Relaxed surfaces of Rb3CsMg2V2F12 (P63/mmc)

Miller indices refer to the conventional cell with roughly a = 6.0 Å, c = 20.3 Å. A slab's termination, or an adsorbate's site, needn't be the most stable one. Unless it was free, the lattice is the bulk crystal's, which may come from another functional.

A (11-25) slab (10 Cs, 120 F, 20 Mg, 30 Rb and 20 V atoms), relaxed in r2SCAN+U with the first 78 atoms held:
200
Lattice="10.3651 0 0 5.1825 25.2143 0 0 0 29.6269" pbc="T T F"
Mg 8.638 2.06 12.43
F 7.704 9.518 12.503
Rb 8.638 12.43 12.64
F 9.397 0.187 12.683
V 6.91 7.609 12.803
F 3.246 12.687 12.829
Rb 5.183 2.843 13.007
F 10.365 2.843 13.007
F 6.151 5.713 13.04
F 7.774 15.45 13.007
F 12.956 15.45 13.007
F 9.397 25.187 12.975
F 12.301 18.213 13.185
V 8.638 23.291 13.211
F 11.333 5.498 13.331
Rb 6.91 18.47 13.375
F 7.844 21.382 13.511
Mg 1.728 3.625 13.584
F 5.323 8.702 13.609
Cs 10.365 8.702 13.609
Mg 12.093 13.78 13.635
F 13.027 21.237 13.707
Rb 12.093 24.149 13.844
F 11.333 11.906 13.888
V 13.82 19.328 14.007
F 7.119 24.406 14.033
F 2.591 1.955 14.211
F 7.774 1.955 14.211
F 6.151 11.692 14.179
Rb 5.183 14.562 14.211
F 10.365 14.562 14.211
F 4.214 17.433 14.244
F 3.246 4.718 14.389
V 6.91 9.796 14.415
F 9.397 17.218 14.535
Rb 8.638 4.975 14.579
F 7.704 7.887 14.716
Mg 3.455 0.285 14.839
Mg 8.638 15.345 14.788
F 5.042 20.422 14.813
Cs 10.365 20.422 14.813
F 2.521 7.743 14.911
Rb 3.455 10.654 15.048
F 9.397 23.626 15.092
V 1.728 5.833 15.212
F 8.429 10.911 15.237
F 5.183 1.067 15.416
Rb 10.365 1.067 15.416
F 0.968 3.938 15.448
F 7.774 13.674 15.416
F 12.956 13.674 15.416
F 14.579 23.411 15.383
F 7.119 16.438 15.594
V 13.82 21.516 15.62
F 6.151 3.723 15.739
Rb 12.093 16.695 15.783
F 13.027 19.606 15.92
Mg 6.91 1.85 15.992
Cs 5.183 6.927 16.018
F 10.506 6.927 16.018
Mg 6.91 12.004 16.043
F 7.844 19.462 16.116
F 6.151 10.131 16.296
Rb 6.91 22.374 16.252
V 8.638 17.553 16.416
F 12.301 22.631 16.442
F 2.591 0.18 16.62
F 7.774 0.18 16.62
F 11.333 9.916 16.587
F 5.183 12.787 16.62
Rb 10.365 12.787 16.62
F 9.397 15.657 16.652
F 8.429 2.943 16.798
V 1.728 8.021 16.824
F 4.214 15.443 16.944
Rb 3.455 3.2 16.987
F 2.521 6.112 17.124
Mg 3.455 13.569 17.197
F 10.742 6.13 8.287
F 11.345 8.829 8.503
F 6.667 11.763 8.695
F 13.031 24.604 8.868
Mg 1.805 7.061 9.013
F 13.95 20.832 9.06
Rb 6.989 2.709 9.174
V 13.907 22.771 9.151
Rb 8.815 7.753 9.327
F 1.891 2.852 9.371
V 6.963 13.462 9.399
F 6.088 15.331 9.365
F 7.763 5.176 9.524
Rb 4.861 18.238 9.535
F 2.804 5.505 9.625
F 3.241 8.285 9.62
F 9.411 20.395 9.694
F 4.993 23.93 9.895
F 4.417 2.025 10.008
Cs 10.206 24.576 10.041
Mg 3.415 3.715 10.086
F 2.543 11.418 10.077
V 12.052 9.469 10.3
F 8.393 14.575 10.345
Mg 8.461 18.888 10.3
Rb 3.433 14.053 10.374
Rb 10.376 4.609 10.494
F 9.303 1.711 10.564
F 13.042 17.041 10.646
F 7.749 17.228 10.573
F 5.179 4.473 10.656
F 11.359 7.555 10.775
Cs 5.215 10.121 10.775
F 7.018 19.993 10.815
V 13.808 25.027 10.759
F 6.18 7.278 10.918
F 13.033 23.019 10.951
F 10.475 10.579 11.149
Rb 12.092 20.247 11.128
Rb 1.643 0.978 11.2
Mg 6.856 5.377 11.178
Mg 6.892 15.526 11.211
F 6.197 13.638 11.274
F 7.887 23.049 11.284
F 7.094 0.836 11.637
V 8.61 21.157 11.568
F 11.339 13.582 11.79
Rb 10.431 16.176 11.818
F 2.657 3.565 11.894
F 7.704 3.653 11.884
F 5.246 16.379 11.856
F 8.416 6.461 11.995
V 12.063 11.605 11.956
F 9.351 19.205 11.957
F 4.199 19.004 12.115
Rb 3.48 6.745 12.151
F 2.527 9.741 12.217
F 10.215 22.191 12.336
Mg 13.824 17.076 12.395
Cs 5.213 22.507 12.555
Cs 5.212 18.374 17.096
Mg 13.834 23.768 17.234
F 10.22 18.64 17.288
F 7.762 5.892 17.382
Rb 8.702 8.877 17.454
F 14.562 21.819 17.509
V 6.904 4.035 17.64
F 3.236 9.178 17.634
F 2.518 11.978 17.746
F 7.831 12.066 17.739
F 9.374 21.623 17.661
F 5.283 24.4 17.738
Rb 10.421 24.698 17.817
F 6.156 2.092 17.863
F 12.278 14.786 17.993
V 8.622 19.685 18.057
F 0.992 1.927 18.213
F 7.888 17.791 18.342
Mg 1.735 0.114 18.423
Mg 12.03 10.262 18.443
Rb 6.826 14.667 18.429
F 5.325 5.087 18.476
Rb 12.118 20.636 18.516
F 11.37 8.355 18.717
F 13.032 17.815 18.68
F 6.209 8.103 18.844
F 7.04 20.859 18.808
Cs 10.483 5.355 18.936
V 3.446 15.814 18.869
F 10.349 11.154 18.974
F 13.034 23.776 18.975
Rb 5.191 11.037 19.149
F 4.125 13.912 19.062
F 7.821 23.634 19.06
F 3.221 1.13 19.268
Rb 8.732 1.573 19.291
V 6.923 6.205 19.257
Mg 8.49 21.958 19.319
Mg 8.59 11.923 19.542
F 7.622 4.233 19.578
F 9.591 13.609 19.622
Cs 10.213 16.286 19.578
F 4.993 16.909 19.736
F 9.427 20.439 19.929
F 7.968 10.135 20.026
F 2.558 3.958 20.126
F 8.42 7.348 20.071
F 2.575 10.463 20.099
Rb 4.91 22.72 20.089
F 0.812 0.225 20.187
V 1.605 2.216 20.165
Rb 3.572 7.889 20.165
F 7.065 12.777 20.265
Rb 12.164 12.942 20.441
V 13.905 18.07 20.483
Mg 6.986 8.574 20.608
F 13.952 20 20.589
F 13.032 16.228 20.76
F 10.358 2.984 20.934
Cs 5.137 3.877 21.128
F 6.097 6.682 21.065
F 5.524 9.408 21.362

A (11-27) slab (10 Cs, 120 F, 20 Mg, 30 Rb and 20 V atoms, net moment 1.4 μB), relaxed in r2SCAN+U with the first 90 atoms held:
200
Lattice="10.3651 0 0 5.1825 29.1656 0 0 0 28.6504" pbc="T T F"
F 3.246 10.354 12.132
F 5.323 6.296 12.243
Cs 10.365 6.296 12.243
F 9.397 16.95 12.229
F 13.027 20.966 12.158
V 13.82 22.898 12.178
V 8.638 18.859 12.308
F 7.844 20.791 12.328
F 14.579 24.807 12.257
F 3.246 2.237 12.354
Mg 3.455 14.801 12.421
F 4.214 16.69 12.48
Rb 8.638 2.459 12.584
F 2.591 13.05 12.764
F 7.774 13.05 12.764
Rb 5.183 27.633 12.764
F 10.365 27.633 12.764
Rb 6.91 23.64 12.943
F 11.333 9.41 13.047
Mg 12.093 11.299 13.107
F 7.704 5.309 13.199
V 6.91 7.241 13.219
F 12.301 23.862 13.173
F 0.968 1.293 13.27
V 1.728 3.201 13.35
F 6.151 9.15 13.298
Cs 5.183 19.804 13.284
F 10.225 19.804 13.284
F 2.521 5.134 13.369
F 12.301 15.745 13.396
F 6.151 1.033 13.521
Mg 12.093 28.309 13.462
Rb 6.91 15.968 13.625
Rb 5.183 11.975 13.805
F 10.365 11.975 13.805
F 7.774 26.558 13.805
F 12.956 26.558 13.805
Rb 3.455 7.983 13.985
F 4.214 22.918 14.088
Mg 13.82 24.807 14.148
F 8.429 8.205 14.214
F 7.844 18.817 14.241
Cs 5.183 4.147 14.325
F 10.506 4.147 14.325
F 4.214 14.801 14.311
V 8.638 20.749 14.26
F 9.397 22.658 14.34
F 8.429 0.088 14.437
V 3.455 16.71 14.391
F 13.027 18.642 14.41
Mg 8.638 12.652 14.503
F 9.397 14.541 14.563
Rb 3.455 0.31 14.666
F 2.591 10.901 14.846
F 7.774 10.901 14.846
F 5.183 25.484 14.846
Rb 10.365 25.484 14.846
Rb 12.093 21.492 15.026
F 6.151 7.261 15.129
Mg 6.91 9.15 15.189
F 2.521 3.16 15.282
V 1.728 5.092 15.301
F 7.119 21.714 15.255
V 6.91 1.053 15.432
F 11.333 7.001 15.381
F 5.042 17.655 15.366
Cs 10.365 17.655 15.366
F 11.333 28.309 15.352
F 7.704 2.985 15.451
F 7.119 13.597 15.478
Mg 6.91 26.16 15.544
F 6.151 28.05 15.604
Rb 12.093 13.819 15.707
F 5.183 9.827 15.887
Rb 10.365 9.827 15.887
F 7.774 24.409 15.887
F 12.956 24.409 15.887
Rb 8.638 5.834 16.067
F 9.397 20.769 16.17
Mg 8.638 22.659 16.23
F 3.246 6.057 16.296
F 13.027 16.668 16.323
V 3.455 18.601 16.342
F 5.323 1.998 16.407
Cs 10.365 1.998 16.407
F 9.397 12.652 16.393
F 4.214 20.509 16.422
V 8.638 14.561 16.473
F 7.844 16.493 16.492
F 8.429 27.105 16.519
F 3.233 6.742 8.296
V 1.684 7.563 9.147
F 6.31 4.975 9.241
F 2.566 9.526 9.199
F 11.124 5.897 9.279
F 7.686 1.552 9.434
F 12.104 20.122 9.51
F 8.152 23.192 9.55
Mg 7.278 3.373 9.555
F 2.645 1.556 9.746
Cs 5.23 8.109 9.683
F 10.121 16.067 9.653
Rb 6.964 20.683 9.671
Rb 2.901 4.32 9.892
Rb 4.925 16.677 9.899
F 4.503 19.329 9.905
Rb 3.457 12.151 9.985
Mg 13.819 29.095 9.964
F 10.5 8.604 10.099
V 8.447 25.036 10.069
F 6.438 11.992 10.238
V 13.724 20.959 10.216
F 9.385 26.845 10.21
F 9.205 18.771 10.323
F 12.949 22.923 10.301
F 8.554 4.353 10.506
F 7.574 15.157 10.547
Mg 8.662 16.827 10.45
F 2.818 15.004 10.642
F 10.242 0.511 10.78
Rb 4.963 0.734 10.82
Rb 12.105 25.755 10.945
F 2.524 7.567 11.011
Rb 11.931 17.866 11.048
V 1.71 9.456 11.087
F 5.012 21.937 11.15
Cs 10.393 21.938 11.127
F 6.26 3.313 11.199
F 11.326 11.408 11.24
Mg 6.864 13.503 11.16
F 7.109 26.003 11.157
Mg 1.664 1.263 11.33
V 6.901 5.332 11.273
F 7.627 7.289 11.276
F 7.104 17.797 11.274
F 0.906 3.147 11.48
F 12.886 28.59 11.642
F 5.186 14.103 11.748
Rb 10.557 14.235 11.76
Rb 8.722 9.933 11.886
F 9.36 24.922 11.866
F 7.762 28.7 11.875
Mg 8.615 26.988 12.055
Mg 3.41 10.5 16.605
F 4.133 12.414 16.634
F 2.554 8.765 16.756
F 10.386 23.374 16.847
Rb 13.899 27.521 16.802
F 7.686 8.787 16.979
Rb 5.4 23.192 16.984
F 11.272 5.149 17.168
Mg 1.68 7.038 17.312
F 7.618 1.042 17.38
V 6.893 3.005 17.384
F 6.274 5.046 17.439
F 10.231 15.489 17.392
Rb 6.819 19.29 17.415
F 12.307 19.679 17.392
F 6.145 26.056 17.41
Mg 12.052 23.946 17.493
F 2.527 0.726 17.63
F 12.275 11.486 17.57
V 6.895 28.005 17.565
Rb 4.936 7.648 17.826
Cs 5.186 15.416 17.754
F 10.273 7.785 17.891
Rb 6.79 11.691 17.853
F 8.039 22.523 18.018
F 12.782 22.307 18.092
F 8.54 3.997 18.16
Mg 13.876 20.616 18.216
F 9.576 18.182 18.261
F 4.071 18.687 18.309
F 4.274 10.495 18.397
F 7.911 14.442 18.388
F 11.63 25.485 18.376
V 8.689 16.386 18.505
F 5.32 28.862 18.549
Mg 8.659 8.407 18.589
V 3.499 12.406 18.587
F 12.869 14.154 18.672
Rb 8.647 25.297 18.679
Rb 2.909 3.998 18.764
Rb 10.064 20.708 18.769
F 2.645 6.742 18.905
Cs 5.233 0.196 18.977
Rb 12.092 16.745 19.039
F 4.938 21.414 19.026
Mg 7.272 5.013 19.086
F 7.076 17.215 19.124
F 7.708 6.848 19.267
F 8.694 10.099 19.288
F 0.762 2.407 19.351
F 6.296 3.412 19.407
Cs 10.222 12.858 19.439
V 1.688 0.742 19.495
F 5.073 13.1 19.483
F 7.752 27.945 19.451
F 9.744 15.919 20.05
F 3.235 1.569 20.342

A (10-12) slab (6 Cs, 72 F, 12 Mg, 18 Rb and 12 V atoms), relaxed in r2SCAN+U with the first 50 atoms held:
120
Lattice="5.9843 0 0 0 22.7898 0 0 0 31.3931" pbc="T T F"
F 2.992 22.531 12.454
F 1.315 14.084 12.715
F 4.669 14.084 12.715
Mg 0 15.639 12.656
F 2.992 7.875 12.806
Rb 0 8.254 12.765
V 2.992 20.599 13.25
Mg 2.992 5.975 13.541
F 2.992 18.674 13.972
Rb 0 18.863 14.303
F 1.677 1.808 14.44
F 4.307 1.808 14.44
V 2.992 0.229 14.486
Rb 0 4.324 14.637
F 2.992 4.324 14.637
F 0 15.719 14.637
Rb 2.992 15.719 14.637
F 1.618 21.448 14.574
F 4.367 21.448 14.574
F 1.618 9.989 14.699
F 4.367 9.989 14.699
F 1.677 6.839 14.834
F 4.307 6.839 14.834
V 2.992 8.418 14.788
Rb 0 12.574 14.971
F 2.992 12.763 15.302
Mg 2.992 2.672 15.733
V 2.992 10.838 16.024
Rb 0 0.393 16.509
F 2.992 0.772 16.468
Mg 0 15.799 16.618
F 1.315 17.353 16.559
F 4.669 17.353 16.559
F 2.992 8.906 16.82
F 1.496 3.145 16.945
F 4.488 3.145 16.945
Cs 0 8.843 16.945
F 1.496 14.54 16.945
F 4.488 14.54 16.945
Cs 2.992 20.237 16.945
F 0 20.174 17.07
F 1.677 11.727 17.331
F 4.307 11.727 17.331
Mg 2.992 13.281 17.272
F 0 5.518 17.421
Rb 2.992 5.897 17.38
V 0 18.242 17.865
Mg 0 3.618 18.156
F 0 16.317 18.588
Rb 2.992 16.506 18.919
F 0 9.757 8.118
Mg 0 8.334 9.301
F 1.378 1.028 9.929
F 4.606 1.028 9.929
V 0 2.474 9.853
F 1.324 4.116 9.876
F 4.66 4.116 9.876
Rb 2.992 21.75 9.853
F 0 6.603 9.97
V 0 10.851 9.99
F 1.343 12.433 9.995
F 4.641 12.433 9.995
Rb 2.992 6.435 10.104
F 2.992 17.739 10.142
Rb 0 18.036 10.235
F 1.331 9.18 10.328
F 4.653 9.18 10.328
Rb 2.992 14.802 10.413
F 0 15.24 10.689
Mg 0 4.926 11.109
V 0 13.246 11.329
Rb 2.992 2.685 11.703
F 0 3.06 11.838
F 1.686 19.739 11.885
F 4.299 19.739 11.885
F 0 11.291 12.032
Mg 2.992 18.124 12.011
Cs 2.992 11.131 12.166
F 1.487 5.51 12.313
F 4.497 5.51 12.313
Cs 0 0.072 12.419
F 1.457 16.937 12.42
F 4.527 16.937 12.42
F 1.319 22.175 19.031
F 4.665 22.175 19.031
F 0 1.911 19.064
V 0 20.611 19.133
Rb 2.992 1.85 19.173
Rb 0 13.527 19.235
F 2.992 13.506 19.229
F 1.362 19.014 19.244
F 4.622 19.014 19.244
F 1.404 7.549 19.425
F 4.581 7.549 19.425
F 1.311 4.426 19.49
F 4.673 4.426 19.49
V 0 6.012 19.458
Rb 2.992 10.292 19.539
F 0 10.253 19.714
Mg 0 0.331 20.303
V 0 8.433 20.679
F 0 21.194 21.1
Mg 2.992 13.452 21.234
F 1.713 15.157 21.217
F 4.272 15.157 21.217
F 1.47 12.217 21.27
F 4.515 12.217 21.27
Rb 2.992 21.558 21.308
F 1.422 1.047 21.351
F 4.562 1.047 21.351
F 0 6.472 21.516
Mg 0 11.01 21.527
Cs 0 17.745 21.561
Rb 0 3.277 21.725
F 1.285 9.497 21.873
F 4.699 9.497 21.873
Cs 2.992 7.094 21.97
V 2.992 15.868 22.581
F 2.992 17.789 22.736
F 2.992 13.948 23.12

A (11-23) slab (8 Cs, 96 F, 16 Mg, 24 Rb and 16 V atoms, net moment 0.6 μB), relaxed in r2SCAN+U with the first 70 atoms held:
160
Lattice="10.3651 0 0 5.1825 22.1927 0 0 0 29.5274" pbc="T T F"
V 8.638 2.252 12.421
F 2.591 6.255 12.555
F 7.774 6.255 12.555
Rb 5.183 17.352 12.555
F 10.365 17.352 12.555
V 6.91 10.258 12.69
F 11.333 14.689 12.816
Rb 1.728 3.228 12.852
Mg 8.638 18.241 12.948
F 7.119 3.519 12.981
F 7.844 0.454 13.128
F 6.151 14.543 13.146
F 5.323 11.501 13.239
Cs 10.365 11.501 13.239
F 6.151 8.459 13.332
F 2.662 0.355 13.351
Mg 8.638 4.761 13.53
F 7.119 19.482 13.498
Rb 12.093 19.774 13.627
F 11.333 8.313 13.663
V 6.91 12.743 13.789
Rb 5.183 5.65 13.923
F 10.365 5.65 13.923
F 7.774 16.747 13.923
F 12.956 16.747 13.923
V 8.638 20.75 14.058
F 9.397 2.988 14.184
Rb 3.455 13.719 14.22
Mg 1.728 6.539 14.317
F 8.429 14.011 14.349
F 4.214 2.841 14.515
F 7.704 10.945 14.496
Cs 5.183 21.992 14.608
F 10.225 21.992 14.608
F 12.886 10.847 14.719
F 9.397 18.95 14.7
F 3.246 7.781 14.866
Mg 6.91 15.252 14.898
Rb 8.638 8.073 14.995
F 14.579 18.804 15.031
V 3.455 1.042 15.157
F 2.591 5.045 15.292
F 7.774 5.045 15.292
F 5.183 16.141 15.292
Rb 10.365 16.141 15.292
V 12.093 9.048 15.426
Rb 6.91 2.017 15.588
F 6.151 13.479 15.552
F 1.936 2.309 15.718
Mg 13.82 17.03 15.685
F 11.333 13.332 15.883
F 7.844 21.436 15.865
Cs 5.183 10.291 15.976
F 10.506 10.291 15.976
F 11.333 7.249 16.069
F 13.027 21.338 16.087
F 12.301 18.272 16.234
Mg 3.455 3.551 16.267
F 6.151 7.103 16.399
Rb 6.91 18.564 16.363
V 12.093 11.533 16.525
F 5.183 4.44 16.66
Rb 10.365 4.44 16.66
F 7.774 15.536 16.66
F 12.956 15.536 16.66
V 13.82 19.539 16.794
F 4.214 1.777 16.92
Rb 8.638 12.509 16.957
Mg 6.91 5.329 17.053
F 3.246 12.8 17.086
F 11.46 10.027 8.241
Mg 2.16 8.818 9.219
F 12.81 13.142 9.193
Rb 8.742 10.108 9.646
F 3.419 10.166 9.566
F 14.637 20.941 9.633
F 2.564 7.045 9.673
V 12.078 11.361 9.863
F 7.978 7.553 9.954
Rb 10.274 18.447 10.014
F 10.468 12.574 10.383
Cs 5.081 12.735 10.428
Mg 13.692 19.433 10.367
F 11.184 15.791 10.455
F 7.801 1.523 10.663
F 11.513 9.459 10.72
F 12.216 20.617 10.715
F 3.571 4.124 10.928
Mg 3.548 5.956 10.924
F 6.185 9.558 10.925
V 12.006 13.946 10.929
Rb 6.737 20.939 11.126
F 5.158 6.834 11.233
Rb 10.186 6.828 11.317
F 7.867 17.761 11.251
F 12.887 17.952 11.259
V 13.773 21.953 11.276
Mg 6.919 7.711 11.52
F 12.835 12.145 11.629
F 13.565 15.16 11.566
Rb 8.738 14.969 11.709
F 10.21 0.939 11.843
Cs 5.178 1.651 11.793
F 9.508 4.056 11.854
F 7.65 12.089 11.925
F 14.54 20.088 12.012
F 8.467 9.033 12.2
Mg 12.09 16.404 12.18
F 9.341 20.018 12.231
Rb 3.561 9.376 12.479
F 9.382 1.525 17.109
F 2.464 9.693 17.245
Cs 10.32 20.66 17.318
F 5.015 20.754 17.396
F 4.213 17.752 17.454
F 8.412 6.542 17.588
Rb 3.56 6.814 17.648
F 7.672 9.556 17.563
Mg 12.044 14.06 17.653
F 10.354 15.031 17.838
F 9.412 17.71 17.798
F 7.619 3.704 17.866
V 13.799 21.994 17.905
F 2.76 4.037 17.964
Rb 5.164 14.994 18.103
V 6.89 7.748 18.265
F 11.351 12.234 18.289
Mg 8.666 15.822 18.447
F 7.089 1.135 18.468
F 6.119 11.972 18.461
Mg 8.694 2.375 18.727
F 5.286 8.973 18.741
F 13.042 20.192 18.658
Rb 1.651 1.373 18.775
F 6.056 5.931 18.765
F 7.894 20.086 18.866
Cs 10.295 9.337 18.983
F 7.171 17.133 18.956
Rb 11.976 17.151 19.018
F 7.87 14.203 19.112
Rb 5.061 3.139 19.221
F 10.139 3.373 19.23
F 12.915 14.617 19.237
V 6.804 10.246 19.339
V 8.697 18.336 19.638
F 9.226 0.673 19.665
F 8.351 11.51 19.75
F 7.663 8.535 20.007
Rb 3.536 12.218 20.017
Mg 6.921 12.858 20.094
F 9.496 16.558 20.109
F 4.326 0.471 20.231
Cs 5.284 19.409 20.166
F 10.207 19.729 20.195
F 5.508 13.946 20.594
V 8.505 20.957 20.62
Rb 11.993 21.724 20.784
F 6.073 11.231 20.929
F 6.807 21.843 20.942
F 7.852 19.131 21.323
